Relaxed structures: Im-3m Mo(110) on P-3m1 MgCl2(0001)

8 cells of Mo(110) on 5 of MgCl2(0001), with [001] along [1-100]; the film is strained by +1.5% and −0.6% in the plane and −0.3% along its normal. The learned potential PET-MAD placed the film on the substrate, for up to three pairs of terminations. DFT then relaxed up to 6 Å on each side of the interface, with the rest of the substrate held and the rest of the film rigid, and the same atoms of each slab alone.

The strained slab of Im-3m Mo(110) alone (Mo48), relaxed in r2SCAN+rVV10:
48
Lattice="0 6.261 0 -9.0369 -3.1305 0 0 0 24" pbc="T T F"
Mo -8.62 -2.663 6.581
Mo -6.36 -1.098 6.581
Mo -8.62 0.467 6.581
Mo -4.101 0.467 6.581
Mo -6.361 2.032 6.581
Mo -1.842 2.032 6.581
Mo -4.101 3.598 6.581
Mo -1.842 5.163 6.581
Mo -8.62 -1.098 8.675
Mo -4.101 -1.098 8.675
Mo -6.36 0.467 8.675
Mo -1.842 0.467 8.675
Mo -8.62 2.033 8.675
Mo -4.101 2.033 8.675
Mo -6.36 3.598 8.675
Mo -1.842 3.598 8.675
Mo -8.62 -2.663 10.894
Mo -6.361 -1.098 10.894
Mo -8.62 0.468 10.894
Mo -4.102 0.467 10.894
Mo -6.361 2.033 10.894
Mo -1.843 2.033 10.894
Mo -4.102 3.598 10.894
Mo -1.842 5.163 10.895
Mo -8.62 -1.098 13.101
Mo -4.101 -1.097 13.101
Mo -6.361 0.468 13.101
Mo -1.842 0.468 13.101
Mo -8.62 2.033 13.101
Mo -4.101 2.033 13.101
Mo -6.361 3.598 13.101
Mo -1.842 3.598 13.101
Mo -8.619 -2.666 15.323
Mo -6.36 -1.101 15.323
Mo -8.619 0.464 15.323
Mo -4.101 0.464 15.323
Mo -6.36 2.03 15.323
Mo -1.841 2.03 15.323
Mo -4.101 3.595 15.323
Mo -1.841 5.16 15.323
Mo -8.622 -1.098 17.425
Mo -4.104 -1.098 17.425
Mo -6.363 0.467 17.425
Mo -1.844 0.467 17.425
Mo -8.622 2.032 17.425
Mo -4.104 2.032 17.425
Mo -6.363 3.597 17.425
Mo -1.844 3.597 17.425
